Relaxed structures: Pt3Mg on amorphous SiO2

The learned potential PET-MAD made the oxide and the electrode by melting and quenching. DFT then relaxed the atoms toward forces of 0.1 eV/Å.

A periodic stack of oxide and electrode (Mg18O68Pt53Si34), relaxed in r2SCAN:
173
Lattice="10.5 0 0 0 10.5 0 0 0 25.4976" pbc="T T T"
O 5.268 10.227 0.104
Si 2.395 7.459 0.169
O 8.469 3.551 0.343
O 1.959 5.892 0.252
O 6.587 7.983 0.351
O 8.951 9.226 0.536
Si 5.145 8.699 0.65
Si 3.019 2.736 0.839
O 6.695 1.711 1.107
Si 7.92 8.203 1.255
O 1.879 8.407 1.369
Si 8.049 2.503 1.549
O 8.735 6.811 1.579
O 2.261 1.605 1.683
O 9.259 1.45 1.846
O 3.676 3.825 1.842
O 4.867 8.716 2.244
O 7.408 8.669 2.713
O 0.176 9.732 2.771
O 7.65 3.308 2.905
Si 1.667 9.037 2.876
Si 9.915 0.649 3.139
Si 8.913 6.505 3.151
Si 2.161 1.358 3.286
Si 5.947 9.006 3.429
O 2.589 10.286 3.417
Si 3.775 3.864 3.462
O 6.134 0.059 3.742
O 0.624 1.564 3.745
O 9.85 5.235 3.699
O 2.119 7.788 3.824
O 3.02 5.221 3.901
O 3.083 2.484 4.018
O 5.301 3.899 3.975
O 7.51 6.345 3.956
O 9.822 7.554 4.069
O 8.746 0.47 4.2
Si 6.799 3.351 4.299
Si 2.59 6.535 4.743
O 5.482 8.255 4.758
Si 7.259 0.47 4.877
Si 10.263 6.239 4.967
O 6.772 1.99 5.118
O 7.464 4.279 5.439
Si 7.574 5.866 5.526
O 1.225 6.121 5.561
O 3.722 6.83 5.826
O 7.228 10.059 6.143
O 9.113 6.156 6.165
Si 5.136 7.588 6.231
O 6.359 6.471 6.339
Pt 3.376 9.984 7.683
Mg 4.588 3.548 7.852
Mg 6.749 10.272 7.937
Mg 10.051 6.465 8.287
Pt 0.886 9.506 8.302
Pt 2.273 7.186 8.446
Pt 9.492 1.022 8.498
Pt 5.127 8.199 8.458
Pt 1.716 1.572 8.637
Pt 10.156 3.556 8.61
Pt 7.05 2.256 8.665
Pt 2.129 4.532 8.699
Pt 4.434 1.4 9.09
Pt 8.952 8.924 9.125
Pt 4.601 5.731 9.18
Pt 7.089 6.846 9.678
Mg 3.131 9.325 10.074
Pt 8.934 5.107 10.315
Mg 6.44 4.21 10.361
Pt 0.804 8.012 10.492
Pt 6.687 9.298 10.466
Mg 0.135 0.153 10.612
Pt 3.832 3.564 10.618
Mg 0.934 3.264 10.735
Pt 8.79 2.28 10.767
Pt 6.28 1.287 11.001
Mg 2.737 6.04 10.963
Pt 2.625 1.241 11.271
Mg 8.863 7.82 11.553
Pt 5.14 7.336 11.714
Pt 4.647 10.094 12.135
Pt 8.404 0.03 12.321
Pt 7.324 5.824 12.44
Pt 2.635 8.248 12.441
Pt 0.589 6.342 12.612
Pt 9.734 4.051 12.725
Pt 0.398 1.535 12.839
Pt 7.117 3.192 12.809
Pt 4.768 4.835 12.803
Pt 4.539 2.205 12.947
Pt 2.124 4.083 12.871
Pt 0.284 9.245 12.905
Pt 7.303 8.322 13.643
Mg 2.707 0.398 13.913
Mg 6.384 0.491 14
Pt 4.584 8.383 14.119
Mg 2.809 6.258 14.284
Pt 8.778 1.882 14.404
Mg 9.994 7.494 14.691
Mg 8.31 5.024 14.752
Pt 5.871 6.065 14.903
Mg 0.572 3.514 14.973
Pt 3.489 3.429 15.176
Pt 6.207 3.463 15.516
Pt 8.604 9.758 15.452
Pt 0.798 9.881 15.488
Pt 4.642 1.187 15.955
Pt 5.971 9.252 16.131
Pt 7.859 7.295 16.237
Pt 2.069 1.515 16.382
Pt 7.172 1.225 16.518
Pt 4.036 7.224 16.459
Pt 1.439 7.605 16.581
Pt 9.938 1.247 16.689
Pt 2.29 5.186 16.744
Pt 8.557 3.522 16.772
Pt 9.944 5.815 16.835
Mg 3.236 9.673 16.968
Mg 4.863 4.78 17.207
Pt 0.56 3.473 17.511
Mg 9.831 8.712 17.613
O 3.537 9.782 19.134
O 3.492 2.128 19.421
O 4.858 4.603 19.367
O 8.034 0.423 19.553
O 5.214 7.366 19.561
O 10.018 9.114 19.705
Si 4.715 8.887 19.936
Si 3.099 0.671 20.005
O 5.993 2.325 19.994
Si 4.585 3.119 20.122
O 5.778 10.107 20.057
O 1.503 0.482 20.151
Si 6.694 0.926 20.335
Si 5.118 5.94 20.376
Si 8.717 9.823 20.517
Si 0.542 9.896 20.82
O 7.677 8.787 21.198
O 6.421 5.498 21.281
O 3.833 5.962 21.37
O 4.079 8.629 21.411
O 3.82 0.644 21.481
O 9.749 0.058 21.561
O 4.071 3.446 21.625
O 7.286 1.095 21.849
O 1.271 8.946 21.884
Si 4.199 9.87 22.45
Si 3.782 4.796 22.517
Si 7.011 8.697 22.711
Si 6.468 5.703 22.94
O 6.321 7.3 23.022
O 5.755 9.749 22.951
O 8.564 2.999 23.225
Si 7.662 1.662 23.324
O 2.382 4.846 23.303
O 5.091 5.008 23.483
Si 1.548 9.18 23.48
O 8.345 8.815 23.597
O 3.023 9.893 23.57
O 7.767 5.283 23.816
O 6.232 1.816 24.052
O 1.684 7.787 24.239
O 0.288 9.928 24.171
O 8.536 0.732 24.313
Si 8.83 4.144 24.362
O 10.374 4.707 24.357
Si 9.21 9.801 24.545
Si 1.486 4.742 24.68
O 1.907 3.345 25.346
Si 5.618 1.312 25.473
O 4.22 2.097 25.492
O 3.986 7.78 25.479

A periodic stack of oxide and electrode (Mg18O68Pt53Si34), relaxed in r2SCAN:
173
Lattice="10.5 0 0 0 10.5 0 0 0 26.8198" pbc="T T T"
O 3.266 0.587 0.232
O 2.353 4.128 0.695
O 4.893 9.133 0.92
O 9.652 8.045 1.139
Si 6.274 8.344 1.141
O 9.96 5.352 1.349
Si 0.2 6.809 1.275
O 7.462 9.408 1.395
Si 3.825 10.209 1.451
O 9.707 0.11 1.964
O 1.304 1.871 1.952
O 2.578 9.375 2.047
Si 2.087 3.315 2.111
Si 8.921 9.191 2.064
O 6.097 7.323 2.387
O 4.579 0.711 2.469
O 9.479 2.825 2.455
Si 10.361 1.442 2.618
Si 10.01 4.362 2.642
O 1.054 7.257 2.587
O 3.452 3.022 2.917
O 1.094 4.224 3.021
O 3.556 7.08 3.045
Si 2.323 8.137 3.071
Si 4.158 1.74 3.639
Si 5.029 7.448 3.619
O 8.659 8.7 3.586
O 9.191 5.252 3.666
O 0.088 1 4.18
O 4.905 8.923 4.325
O 5.456 2.318 4.433
O 2.106 8.866 4.51
O 3.141 0.946 4.62
O 6.964 4.576 4.798
O 8.198 2.251 4.986
O 5.484 6.754 5.008
Si 6.746 2.985 5.106
Si 8.406 5.337 5.057
Si 8.369 8.509 5.187
Si 2.725 10.085 5.423
O 8.506 6.899 5.496
Si 10.381 0.402 5.657
O 6.943 8.934 5.816
O 9.474 9.563 5.833
Si 5.407 8.252 5.886
O 9.237 4.336 6.053
O 1.353 0.016 6.306
O 3.885 9.658 6.457
Si 8.697 2.833 6.567
O 9.895 1.612 6.709
O 6.896 2.853 6.775
Pt 5.007 7.142 7.98
Mg 3.939 9.528 8.386
Mg 0.402 1.928 8.503
Mg 6.321 2.556 8.578
Pt 9.061 4.302 8.561
Pt 3.711 4.814 8.639
Mg 0.686 9.133 8.65
Pt 1.155 4.567 8.665
Pt 2.3 7.093 8.747
Pt 7.495 6.572 8.813
Pt 10.147 6.709 8.971
Pt 8.633 2.045 9.814
Pt 8.658 8.711 9.807
Pt 2.434 2.721 9.997
Pt 5.951 8.745 10.008
Pt 4.915 0.879 10.143
Pt 2.332 0.102 10.257
Pt 4.9 3.521 10.49
Pt 5.415 6.134 10.492
Pt 10.237 0.104 10.634
Pt 7.378 4.283 10.554
Pt 3.517 8.204 10.8
Mg 2.472 5.544 10.947
Mg 10.384 3.703 11.017
Pt 7.363 0.16 11.118
Mg 8.756 6.486 11.213
Pt 0.842 7.931 11.311
Pt 1.195 1.72 12.371
Pt 6.475 2.435 12.409
Pt 5.006 9.959 12.374
Pt 3.804 2.117 12.482
Pt 9 1.657 12.593
Pt 8.92 9.214 12.636
Pt 4.512 4.909 12.718
Mg 5.976 7.452 12.665
Pt 0.348 5.634 12.825
Mg 2.364 9.714 12.882
Pt 8.482 4.289 13.064
Pt 2.677 6.876 13.285
Pt 8.374 6.873 13.722
Mg 2.299 3.937 13.813
Pt 0.429 8.142 14.123
Mg 6.926 0.308 14.234
Mg 10.351 0.232 14.404
Pt 10.418 2.885 14.429
Pt 4.469 8.487 14.545
Pt 4.149 0.69 14.621
Mg 5.358 3.251 14.608
Pt 4.148 5.75 15.208
Pt 9.703 5.265 15.307
Pt 8.561 8.945 15.302
Mg 6.559 6.856 15.674
Pt 2.083 9.64 15.666
Pt 7.908 3.256 15.755
Pt 1.869 7.007 16.134
Pt 1.496 4.272 16.336
Pt 1.117 1.543 16.355
Pt 8.709 0.867 16.519
Pt 6.087 1.603 16.636
Pt 3.548 2.553 16.557
Pt 6.409 9.434 16.893
Pt 5.555 4.394 17.025
Pt 4.264 7.835 17.128
Mg 0.064 9.052 17.109
Pt 4.003 0.007 17.183
Pt 7.968 5.276 17.446
Mg 9.872 3.263 17.564
Pt 10.397 6.276 17.63
Pt 8.276 7.833 17.679
Mg 3.234 5.427 17.799
Mg 6.019 6.668 18.642
O 10.357 3.274 19.565
O 2.242 2.285 20.292
O 4.74 1.151 20.603
Si 0.67 2.24 20.633
O 5.878 5.899 20.58
O 0.103 0.733 20.736
O 10.332 8.479 20.841
Si 9.964 4.318 20.857
O 8.35 4.362 20.913
Si 3.675 2.344 21.026
O 4.288 3.838 20.983
O 0.019 5.814 21.188
Si 7.324 5.519 21.384
O 8.166 6.881 21.516
Si 9.776 7.187 21.672
Si 10.466 9.899 21.664
O 0.259 3.271 21.849
Si 4.992 5.05 21.777
Si 4.645 0.543 22.138
O 3.922 9.601 22.284
O 9.086 9.92 22.55
O 3.571 1.756 22.564
O 6.414 4.83 22.581
O 1.291 9.81 22.589
O 3.9 5.743 22.705
O 6.005 0.626 22.998
O 9.926 7.608 23.264
Si 2.66 9.318 23.297
O 2.597 7.749 23.677
Si 8.976 8.849 23.807
O 10.13 1.855 24.072
Si 3.616 6.558 24.104
O 7.559 8.126 24.111
O 5.042 7.213 24.52
Si 6.1 0.677 24.635
O 2.933 10.157 24.634
O 7.58 1.23 25.042
O 9.403 9.831 25.046
Si 9.195 0.968 25.134
Si 6.257 8.119 25.094
O 4.804 1.516 25.157
O 2.956 5.557 25.205
O 5.857 9.681 25.187
O 2.102 2.036 25.261
Si 0.554 2.499 25.314
Si 3.289 0.972 25.507
O 0.679 4.115 25.514
Si 1.793 5.071 26.281
O 10.033 1.687 26.379
O 6.597 7.562 26.569
O 1.186 6.498 26.814

A periodic stack of oxide and electrode (Mg18O68Pt53Si34), relaxed in r2SCAN:
173
Lattice="10.5 0 0 0 10.5 0 0 0 27.1191" pbc="T T T"
Si 2.43 5.519 0.155
O 0.226 2.229 0.376
Si 1.003 9.663 0.404
Si 10.257 6.782 0.685
O 0.919 5.643 0.755
O 0.448 8.228 0.838
O 3.36 4.7 1.222
O 5.886 8.647 1.236
Si 3.516 3.07 1.327
O 1.086 0.137 1.688
Si 0.802 1.73 1.829
O 9.049 6.705 1.755
O 2.191 2.513 2.08
O 4.831 2.499 2.063
O 6.597 0.491 2.466
Si 6.324 9.368 2.62
O 10.203 1.965 2.996
Si 5.813 1.779 3.128
O 7.695 8.599 3.132
Si 8.768 7.346 3.223
O 4.953 9.267 3.526
O 6.729 2.956 3.784
O 10.291 7.547 3.809
O 8.103 6.209 4.173
O 2.604 0.445 4.321
O 5.032 1.135 4.405
O 9.809 4.147 4.363
Si 9.931 2.532 4.495
Si 4.115 10.286 4.493
O 3.968 4.244 4.673
O 1.962 6 4.964
Si 0.701 7.039 5.103
Si 8.986 5.29 5.171
O 8.542 2.071 5.262
O 0.717 2.107 5.367
Si 7.195 3.027 5.352
Si 3.488 5.637 5.481
O 4.514 6.807 5.557
O 1.321 8.428 5.591
Si 2.036 1.243 5.652
O 3.868 9.467 5.875
O 7.859 4.432 6.044
O 10.053 6.21 5.968
Si 4.224 3.396 6.062
O 5.819 2.999 6.245
O 3.23 2.15 6.254
Si 2.381 9.056 6.668
O 1.674 0.118 6.787
O 3.651 4.691 6.963
Mg 5.032 8.029 6.96
Pt 7.407 10.412 7.967
Mg 7.507 4.453 8.215
Pt 2.849 8.184 8.602
Mg 0.753 10.456 8.658
Mg 3.411 5.45 8.947
Pt 6.789 7.989 8.893
Pt 0.76 6.743 9.04
Pt 4.944 10.034 8.96
Pt 6.364 1.923 9.333
Pt 9.065 1.464 9.481
Pt 9.171 9.073 9.47
Pt 8.786 6.364 9.747
Pt 0.011 4.065 10.128
Pt 6.161 5.781 10.068
Pt 3.868 1.56 10.18
Pt 4.579 7.821 10.479
Mg 7.06 10.276 10.534
Pt 7.945 3.722 10.634
Pt 2.496 9.894 10.585
Pt 1.008 1.626 10.652
Pt 2.622 3.729 10.81
Pt 5.282 3.523 11.067
Pt 1.464 5.963 11.42
Pt 0.355 8.356 11.351
Pt 9.4 0.126 11.803
Mg 8.026 7.687 12.021
Pt 4.07 5.677 12.05
Mg 4.534 10.255 12.174
Pt 9.459 5.387 12.275
Mg 9.922 2.785 12.515
Pt 2.809 8.021 12.627
Pt 2.891 1.787 12.777
Pt 7.021 2.337 12.808
Pt 6.764 5.17 12.77
Pt 5.514 7.775 13.109
Pt 7.006 10.119 13.051
Mg 1.228 10.265 13.072
Pt 2.093 4.482 13.475
Mg 0.628 6.968 13.777
Mg 4.654 3.661 13.895
Pt 9.336 8.961 14.043
Pt 8.956 1.08 14.307
Pt 5.22 1.128 14.492
Pt 8.572 6.406 14.586
Pt 0.951 2.02 14.733
Mg 3.427 6.521 14.74
Pt 3.467 9.574 14.651
Pt 10.345 4.434 14.829
Mg 7.513 3.703 15.117
Pt 5.929 6.06 15.153
Mg 6.728 8.832 15.291
Pt 1.043 10.047 15.687
Pt 2.436 3.803 15.978
Mg 2.94 1.305 16.297
Pt 10.464 7.745 16.265
Pt 7.072 1.177 16.431
Pt 5.038 3.115 16.49
Pt 9.412 2.463 16.553
Pt 2.626 8.049 16.684
Pt 9.055 9.995 16.653
Pt 4.91 10.261 16.837
Pt 9.134 5.035 17.191
Pt 3.893 5.528 17.177
Pt 1.281 5.786 17.26
Pt 7.973 7.495 17.253
Pt 5.282 7.745 17.257
Pt 6.48 5.274 17.55
Mg 7.399 2.983 18.225
Mg 6.979 9.67 18.284
Mg 10.061 7.084 18.763
O 7.558 1.762 19.948
O 10.017 2.76 20.269
O 10.075 0.034 20.414
Si 9.173 1.402 20.514
O 0.042 7.793 20.727
O 0.696 5.134 20.99
O 5.979 0.217 21.415
Si 6.942 1.531 21.523
Si 10.391 3.781 21.462
Si 10.308 9.3 21.471
Si 0.714 6.59 21.709
O 8.498 1.352 22.019
O 2.181 7.109 22.136
O 9.079 4.339 22.285
O 8.924 9.171 22.28
O 3.86 9.165 22.352
O 1.148 9.461 22.4
O 6.184 2.564 22.525
O 0.721 2.877 22.536
Si 5.228 9.958 22.676
Si 2.448 8.546 22.87
O 10.261 6.527 23.021
O 6.399 8.957 23.222
Si 9.433 5.242 23.604
Si 7.968 9.284 23.574
O 4.825 0.662 23.7
Si 5.433 2.165 23.937
Si 0.57 2.909 24.154
O 7.966 0.239 24.263
O 4.361 3.276 24.386
O 8.135 5.727 24.434
O 10.471 4.382 24.513
O 2.5 8.316 24.476
O 8.582 8.286 24.653
O 10.074 1.857 24.84
O 1.983 2.487 24.777
O 6.406 2.039 25.219
Si 3.18 3.263 25.504
Si 8.252 6.966 25.496
Si 7.329 0.791 25.649
O 2.598 4.724 25.864
O 4.698 8.505 25.892
Si 3.115 8.32 25.986
Si 9.963 1.346 26.368
O 9.547 6.616 26.371
O 6.94 7.299 26.368
O 6.641 10.036 26.352
O 10.499 10.321 26.436
O 8.392 1.367 26.704
Si 6.048 8.605 26.758
O 2.453 9.531 26.822
O 3.599 2.54 26.894
O 2.897 7.001 26.883

A periodic stack of oxide and electrode (Mg18O68Pt53Si34), relaxed in r2SCAN:
173
Lattice="10.5 0 0 0 10.5 0 0 0 26.2107" pbc="T T T"
Si 7.416 4.489 0.127
O 6.17 5.516 0.056
O 3.396 9.169 0.135
Si 4.651 5.829 0.528
O 0.054 3.139 0.663
O 8.771 5.162 0.705
O 2.658 2.57 0.83
O 8.229 9.349 0.859
O 7.114 3.253 1.123
O 0.801 5.584 1.298
Si 10.082 4.512 1.383
O 4.566 7.175 1.435
O 4.218 4.593 1.453
Si 3.509 8.393 1.576
Si 3.712 3.144 1.907
O 4.977 2.129 1.998
O 2.049 7.831 1.962
O 9.906 7.645 2.093
Si 9.118 9.046 2.168
Si 0.817 6.876 2.286
O 10.236 10.194 2.322
Si 6.442 2.645 2.462
O 3.971 9.393 2.747
O 9.794 4.293 2.984
O 7.427 1.51 3.09
O 1.086 1.742 3.193
O 3.08 3.344 3.379
O 8.13 9.076 3.47
Si 0.3 0.41 3.648
O 6.194 3.745 3.664
O 0.875 6.247 3.793
O 7.545 6.548 3.835
Si 1.967 2.595 4.268
Si 0.085 4.909 4.268
Si 4.486 9.566 4.269
Si 7.251 8.083 4.368
O 5.027 0.578 4.476
O 5.727 8.518 4.502
O 9.586 0.87 4.58
Si 8.122 1.416 4.579
O 1.157 9.95 4.597
O 1.037 3.785 4.93
O 8.11 2.924 5.183
Si 6.648 3.627 5.224
O 2.552 1.531 5.314
Si 8.015 6.042 5.323
O 9.512 5.403 5.441
O 3.399 9.394 5.442
O 7.257 0.523 5.621
Si 2.154 10.459 5.839
Si 5.715 0.982 5.893
O 6.886 5.064 5.922
O 7.872 7.611 5.909
O 5.657 2.643 6.068
O 5.119 0.435 7.244
Mg 10.458 4.86 7.726
Pt 1.827 0.262 8.044
Mg 8.115 8.002 7.972
Pt 10.239 2.02 8.343
Pt 2.151 3.036 8.345
Mg 4.831 2.064 8.366
Pt 2.467 5.63 8.448
Pt 4.798 6.785 8.399
Mg 4.421 9.484 8.445
Pt 9.908 9.93 8.387
Pt 0.631 7.61 8.563
Pt 8.541 3.685 9.371
Pt 9.187 6.211 9.7
Pt 8.265 0.997 9.92
Pt 3.999 4.072 9.97
Pt 6.65 5.563 10.006
Pt 6.339 8.28 9.957
Pt 2.339 8.998 10.145
Pt 3.052 1.242 10.191
Mg 0.576 3.533 10.4
Pt 6.281 2.887 10.489
Pt 8.934 8.797 10.487
Pt 5.646 0.339 10.649
Pt 1.322 6.258 10.749
Mg 0.405 0.242 10.774
Mg 4.143 6.76 10.782
Mg 8.167 4.517 11.95
Pt 9.421 1.988 12.211
Pt 5.345 4.811 12.289
Pt 7.61 7.151 12.288
Pt 1.582 2.103 12.432
Mg 2.781 4.59 12.431
Pt 5.237 8.624 12.384
Pt 7.655 10.213 12.397
Pt 3.117 10.303 12.389
Pt 4.237 2.285 12.535
Pt 10.333 7.408 12.572
Pt 2.581 7.664 12.614
Pt 0.226 4.705 12.775
Pt 6.831 2.284 13.028
Mg 0.873 9.745 14.042
Mg 5.527 0.268 14.11
Pt 8.752 8.764 14.29
Pt 8.922 3.524 14.365
Pt 4.103 5.972 14.439
Pt 9.076 0.846 14.608
Pt 6.592 4.784 14.618
Mg 9.005 6.142 14.588
Mg 1.408 6.415 14.631
Mg 6.32 7.699 14.587
Pt 3.737 8.811 14.627
Pt 2.91 1.099 14.673
Mg 0.981 3.005 14.84
Mg 4.426 3.326 15.209
Pt 6.9 2.292 15.719
Pt 7.378 10.108 16.29
Pt 0.567 0.631 16.515
Pt 2.442 4.727 16.514
Pt 0.457 8.395 16.457
Pt 4.992 0.85 16.706
Pt 6.024 6.292 16.685
Pt 2.918 7.253 16.688
Pt 10.495 5.859 16.846
Pt 8.401 7.631 16.811
Pt 5.232 8.74 16.875
Pt 2.799 9.895 16.894
Pt 2.744 2.18 17.037
Mg 8.164 4.447 16.982
Pt 8.819 1.667 17.312
Pt 0.308 3.286 17.265
Mg 9.537 9.755 18.238
O 4.76 4.497 19.09
O 2.438 2.701 20.01
O 7.324 3.71 20.021
Si 3.543 3.963 20.105
O 10.142 3.745 20.261
Si 5.879 4.454 20.332
O 2.259 4.994 20.396
O 10.056 9.651 20.552
Si 1.243 3.702 20.651
O 8.812 1.53 20.785
Si 8.685 3.163 20.775
O 6.224 5.929 20.93
O 8.359 7.46 20.985
O 4.721 3.736 21.286
Si 9.52 0.386 21.641
Si 9.399 8.503 21.613
Si 7.13 6.843 21.889
O 1.181 3.393 22.255
O 8.407 3.525 22.326
O 8.629 9.74 22.406
O 10.416 7.753 22.62
O 6.38 8.113 22.568
O 0.013 0.95 22.792
O 7.766 5.967 23.09
O 2.183 5.571 23.224
Si 1.118 4.384 23.513
Si 8.514 4.597 23.521
O 10.087 4.887 23.745
O 3.077 7.928 23.919
Si 6.062 8.941 23.919
O 4.713 9.913 23.89
Si 0.17 8.058 24.218
Si 0.278 0.457 24.343
O 0.929 9.488 24.28
Si 2.51 6.53 24.469
O 7.185 9.801 24.643
O 7.783 4.001 24.831
O 1.655 3.83 24.924
Si 4 8.823 24.887
O 1.032 6.963 25.027
O 9.246 8.207 24.964
O 5.403 7.949 25.055
O 9.412 0.365 25.203
O 1.26 1.374 25.194
Si 8.51 9.557 25.493
O 3.529 5.934 25.562
Si 1.402 2.722 26.06

A periodic stack of oxide and electrode (Mg18O68Pt53Si34), relaxed in r2SCAN:
173
Lattice="10.5 0 0 0 10.5 0 0 0 26.5014" pbc="T T T"
O 6.08 4.511 0.011
Si 1.066 6.126 0.146
O 1.659 1.853 0.405
Si 0.728 3.202 0.546
O 7.722 9.645 0.615
O 4.97 8.099 0.676
O 1.282 4.678 0.858
O 1.209 9.785 0.889
O 0.593 7.225 1.244
Si 5.982 5.208 1.462
O 7.205 6.333 1.631
O 10.116 3.001 1.726
O 4.481 5.798 1.678
Si 1.305 8.525 1.914
Si 4.304 7.402 1.978
O 2.816 8.019 2.194
Si 7.769 9.994 2.162
O 6.472 0.498 2.315
O 9.218 0.189 2.458
O 6.534 4.412 2.809
O 9.165 5.103 3.149
Si 7.63 5.655 3.091
Si 9.928 3.68 3.188
O 7.582 8.801 3.234
O 5.101 7.676 3.327
O 0.566 9.038 3.292
Si 10.311 10.45 3.632
Si 5.843 0.644 3.771
O 1.012 1.075 3.776
O 0.918 3.704 3.916
O 4.397 1.331 4.012
O 9.058 2.697 4.131
Si 6.394 8.097 4.232
O 7.27 6.623 4.321
O 6.892 1.513 4.648
O 5.721 9.723 4.556
Si 1.266 2.356 4.752
O 9.468 0.207 5.034
Si 9.206 1.776 5.455
Si 3.992 1.442 5.601
O 2.645 2.325 5.571
O 5.984 7.987 5.947
O 0.192 2.27 6.029
O 3.895 10.415 6.245
Si 6.664 1.565 6.261
O 5.183 2.233 6.417
O 8.144 2.148 6.644
Si 5.385 9.477 6.582
O 6.601 0.072 6.825
Pt 7.718 4.784 7.604
Mg 5.919 6.688 7.584
Mg 9.2 7.052 7.714
Mg 0.856 2.775 7.919
Mg 2.657 9.377 7.948
Pt 1.221 7.045 8.592
Pt 5.217 8.979 8.836
Pt 10.329 9.302 8.835
Pt 10.131 4.838 8.93
Pt 2.396 4.744 9.07
Pt 3.519 2.416 9.24
Pt 5.14 4.612 9.265
Pt 3.725 6.958 9.306
Pt 1.435 0.756 9.398
Pt 7.822 8.649 9.486
Mg 7.748 3.194 9.796
Pt 8.724 0.587 9.922
Pt 7.71 5.929 9.885
Pt 10.252 2.667 10.527
Pt 9.953 7.231 10.58
Mg 3.764 10.392 10.643
Pt 1.777 8.727 10.699
Pt 5.573 2.434 10.988
Pt 6.276 10.306 11.046
Pt 5.826 7.603 11.083
Pt 0.841 5.034 11.303
Mg 3.496 4.366 11.479
Pt 2.435 1.905 11.592
Pt 0.147 0.324 11.794
Pt 6.101 5.021 11.805
Pt 3.287 7.062 12.031
Mg 8.499 9.395 12.082
Pt 8.822 4.289 12.172
Pt 7.821 1.688 12.372
Pt 8.08 6.821 12.43
Pt 4.735 0.926 13.02
Mg 0.496 7.753 12.993
Pt 2.265 10.095 13.098
Mg 0.516 2.729 13.208
Mg 5.096 8.639 13.328
Pt 1.727 5.351 13.715
Pt 4.443 5.427 13.815
Pt 3.14 3.022 13.878
Mg 6.039 3.212 13.86
Pt 9.47 0.459 14.235
Mg 6.798 0.378 14.535
Pt 2.714 7.878 14.49
Pt 8.746 8.339 14.537
Pt 8.838 3.105 14.557
Pt 9.535 5.732 14.609
Mg 6.888 6.125 14.729
Pt 1.834 1.169 15.285
Pt 4.062 10.065 15.363
Pt 0.562 9.254 15.616
Pt 6.288 8.552 15.742
Pt 0.65 3.788 15.798
Pt 4.5 2.082 15.993
Pt 3.111 4.346 16.217
Pt 1.118 6.43 16.198
Pt 4.361 6.62 16.249
Pt 7.221 2.171 16.444
Pt 5.815 4.386 16.399
Pt 8.439 10.15 16.603
Mg 10.116 1.565 16.676
Mg 8.655 4.488 17.04
Mg 9.395 7.575 17.05
Pt 2.599 8.469 17.1
Pt 6.974 6.528 17.408
Mg 5.804 0.276 17.531
Pt 4.988 8.426 18.05
Pt 7.506 8.823 18.616
O 9.219 4.325 19.117
O 1.153 2.896 19.563
O 1.11 5.66 19.552
Si 0.295 4.261 19.775
O 2.353 0.504 20.582
O 2.358 8.146 20.628
Si 8.607 4.661 20.698
Si 1.443 1.865 20.822
O 8.543 6.269 20.84
Si 1.806 6.573 20.765
O 9.494 8.7 20.909
O 10.448 1.131 20.997
O 7.288 3.958 21.303
O 10.072 4.176 21.283
O 2.952 5.53 21.277
Si 2.243 9.592 21.447
Si 9.932 10.161 21.567
Si 9.534 7.248 21.69
O 0.565 6.739 21.779
O 2.202 2.924 21.898
O 4.722 3.692 22.14
Si 3.18 4.237 22.262
O 0.815 9.659 22.268
O 8.53 10.481 22.277
Si 6.286 3.422 22.508
O 6.636 1.834 22.728
O 3.276 9.772 22.68
O 9.049 7.116 23.222
Si 7.905 1.016 23.327
O 9.107 2.06 23.69
O 2.924 4.979 23.725
O 6.58 4.16 23.908
O 2.361 7.748 23.937
Si 2.813 9.321 24.179
Si 3.09 6.397 24.536
O 7.618 0.168 24.678
O 4.654 6.766 24.765
Si 9.186 6.838 24.812
O 1.763 10.346 24.918
O 6.578 8.373 25.108
O 4.125 9.342 25.109
Si 9.398 2.282 25.263
O 8.095 5.727 25.274
Si 7.229 4.364 25.376
O 0.078 6.22 25.369
O 9.092 8.357 25.393
O 0.069 3.345 25.564
Si 5.079 8.121 25.572
Si 7.797 9.312 25.567
O 8.048 3.013 25.819
O 9.996 0.876 25.909
O 2.542 6.366 26.056
Si 1.056 0.443 26.272
